Relaxed structures: Rh(111) on BaO-ended BaTiO3(001) (cubic perovskite structure)

The metal film is strained to fit the substrate, and the learned potential PET-MAD placed it. DFT then relaxed the substrate's upper half and the film's two nearest planes, with the rest of the film rigid.

The substrate's slab alone (15 Ba, 45 O and 15 Ti atoms), relaxed in r2SCAN+rVV10:
75
Lattice="3.9824 3.9824 0 -7.9648 11.9472 0 0 0 30.5895" pbc="T T F"
O -0.102 1.928 5.5
O -2.054 3.88 5.5
O 1.928 3.88 5.5
O -0.102 5.91 5.5
O -2.054 7.863 5.5
O -4.084 9.892 5.5
O -0.102 9.892 5.5
O -6.037 11.845 5.5
O -2.054 11.845 5.5
O -4.084 13.875 5.5
Ti 2.067 2.065 5.63
Ti -1.915 6.048 5.63
Ti 2.067 6.048 5.63
Ti -5.898 10.03 5.63
Ti -1.915 10.03 5.63
Ba 0.009 0.009 7.445
Ba 0.009 3.991 7.445
Ba -3.973 7.973 7.445
Ba 0.009 7.974 7.445
Ba -3.973 11.956 7.445
O 1.979 1.978 7.501
O -2.004 5.961 7.501
O 1.979 5.961 7.501
O -5.986 9.943 7.501
O -2.004 9.943 7.501
O 0 1.991 9.521
Ti 1.991 1.991 9.521
O -1.991 3.982 9.521
O 1.991 3.982 9.521
O -3.982 5.974 9.521
Ti -1.991 5.974 9.521
O 0 5.974 9.521
Ti 1.991 5.974 9.521
O -1.991 7.965 9.521
Ti -5.974 9.956 9.521
O -3.982 9.956 9.521
Ti -1.991 9.956 9.521
O -5.974 11.947 9.521
O -1.991 11.947 9.521
O -3.982 13.938 9.521
O 1.995 1.994 11.48
Ba -0.004 3.982 11.468
Ba 3.978 3.982 11.468
O -1.988 5.976 11.481
O 1.994 5.976 11.48
Ba -3.987 7.964 11.467
Ba -0.004 7.964 11.467
O -5.97 9.958 11.481
O -1.988 9.958 11.48
Ba -3.987 11.946 11.468
O 0.017 1.997 13.525
Ti 1.961 1.98 13.55
O -1.983 3.991 13.526
O 1.999 3.991 13.526
O -3.965 5.979 13.525
Ti -2.021 5.963 13.549
O 0.017 5.979 13.525
Ti 1.961 5.964 13.549
O -1.983 7.974 13.526
Ti -6.004 9.946 13.549
Ti -2.021 9.945 13.549
O -3.965 9.961 13.525
O -5.965 11.956 13.526
O -1.983 11.956 13.526
O -3.965 13.944 13.525
Ba -0.013 3.98 15.406
Ba 3.969 3.98 15.406
O -1.982 5.978 15.441
O 2 5.978 15.441
Ba -3.996 7.962 15.406
Ba -0.014 7.963 15.406
O -5.964 9.96 15.441
O -1.982 9.961 15.441
Ba -3.996 11.944 15.406
O -5.965 13.943 15.441

The substrate's slab alone (15 Ba, 45 O and 15 Ti atoms), relaxed in r2SCAN+rVV10:
75
Lattice="3.9824 3.9824 0 -7.9648 11.9472 0 0 0 30.5895" pbc="T T F"
O -0.102 1.928 5.5
O -2.054 3.88 5.5
O 1.928 3.88 5.5
O -0.102 5.91 5.5
O -2.054 7.863 5.5
O -4.084 9.892 5.5
O -0.102 9.892 5.5
O -6.037 11.845 5.5
O -2.054 11.845 5.5
O -4.084 13.875 5.5
Ti 2.067 2.065 5.63
Ti -1.915 6.048 5.63
Ti 2.067 6.048 5.63
Ti -5.898 10.03 5.63
Ti -1.915 10.03 5.63
Ba 0.009 0.009 7.445
Ba 0.009 3.991 7.445
Ba -3.973 7.973 7.445
Ba 0.009 7.974 7.445
Ba -3.973 11.956 7.445
O 1.979 1.978 7.501
O -2.004 5.961 7.501
O 1.979 5.961 7.501
O -5.986 9.943 7.501
O -2.004 9.943 7.501
O 0 1.991 9.521
Ti 1.991 1.991 9.521
O -1.991 3.982 9.521
O 1.991 3.982 9.521
O -3.982 5.974 9.521
Ti -1.991 5.974 9.521
O 0 5.974 9.521
Ti 1.991 5.974 9.521
O -1.991 7.965 9.521
Ti -5.974 9.956 9.521
O -3.982 9.956 9.521
Ti -1.991 9.956 9.521
O -5.974 11.947 9.521
O -1.991 11.947 9.521
O -3.982 13.938 9.521
O 1.986 1.994 11.474
Ba 0.004 3.977 11.461
O -1.996 5.977 11.474
O 1.986 5.977 11.474
Ba -3.979 7.959 11.461
Ba 0.004 7.959 11.461
O -5.978 9.959 11.474
O -1.996 9.959 11.474
Ba -7.961 11.941 11.461
Ba -3.979 11.941 11.461
O -0.019 1.999 13.515
O -2.001 4 13.516
O 1.982 4 13.516
Ti -1.963 5.941 13.539
Ti 2.02 5.941 13.539
O -0.019 5.981 13.515
O -2 7.982 13.516
Ti -5.945 9.923 13.539
Ti -1.963 9.923 13.539
O -4.001 9.963 13.515
O -0.019 9.963 13.515
O -5.983 11.964 13.516
O -2.001 11.964 13.516
Ti -5.945 13.905 13.539
O -4.001 13.946 13.515
O 1.98 2 15.428
Ba 0.012 3.967 15.395
O -2.002 5.983 15.428
O 1.98 5.983 15.428
Ba -3.971 7.949 15.395
Ba 0.012 7.95 15.395
O -5.985 9.965 15.428
O -2.002 9.965 15.428
Ba -7.953 11.932 15.395
Ba -3.971 11.932 15.395

The strained film alone (48 Rh atoms), relaxed in r2SCAN+rVV10:
48
Lattice="3.9824 3.9824 0 -7.9648 11.9472 0 0 0 30.5895" pbc="T T F"
Rh -0.329 2.094 17.912
Rh 1.662 4.085 17.912
Rh -0.993 4.749 17.912
Rh 0.998 6.74 17.912
Rh -1.657 7.404 17.912
Rh -4.312 8.067 17.912
Rh 0.334 9.395 17.912
Rh -2.321 10.058 17.912
Rh -4.975 10.722 17.912
Rh -2.984 12.713 17.912
Rh -5.639 13.377 17.912
Rh -3.648 15.368 17.912
Rh 0.796 0.972 20.025
Rh 2.787 2.963 20.025
Rh 0.132 3.627 20.025
Rh -2.523 4.291 20.025
Rh 2.123 5.618 20.025
Rh -0.532 6.282 20.025
Rh -3.187 6.946 20.025
Rh -1.195 8.937 20.025
Rh -3.85 9.601 20.025
Rh -6.505 10.264 20.025
Rh -1.859 11.592 20.025
Rh -4.514 12.256 20.025
Rh 1.252 2.503 22.125
Rh -1.403 3.167 22.125
Rh 3.243 4.494 22.125
Rh 0.588 5.158 22.125
Rh -2.067 5.821 22.125
Rh -0.076 7.813 22.125
Rh -2.731 8.476 22.125
Rh -5.386 9.14 22.125
Rh -0.739 10.468 22.125
Rh -3.394 11.131 22.125
Rh -6.049 11.795 22.125
Rh -4.058 13.786 22.125
Rh -0.297 2.06 24.312
Rh 1.694 4.051 24.312
Rh -0.961 4.715 24.312
Rh 1.03 6.706 24.312
Rh -1.625 7.37 24.312
Rh -4.28 8.034 24.312
Rh 0.367 9.361 24.312
Rh -2.288 10.025 24.312
Rh -4.943 10.689 24.312
Rh -2.952 12.68 24.312
Rh -5.607 13.344 24.312
Rh -3.616 15.335 24.312
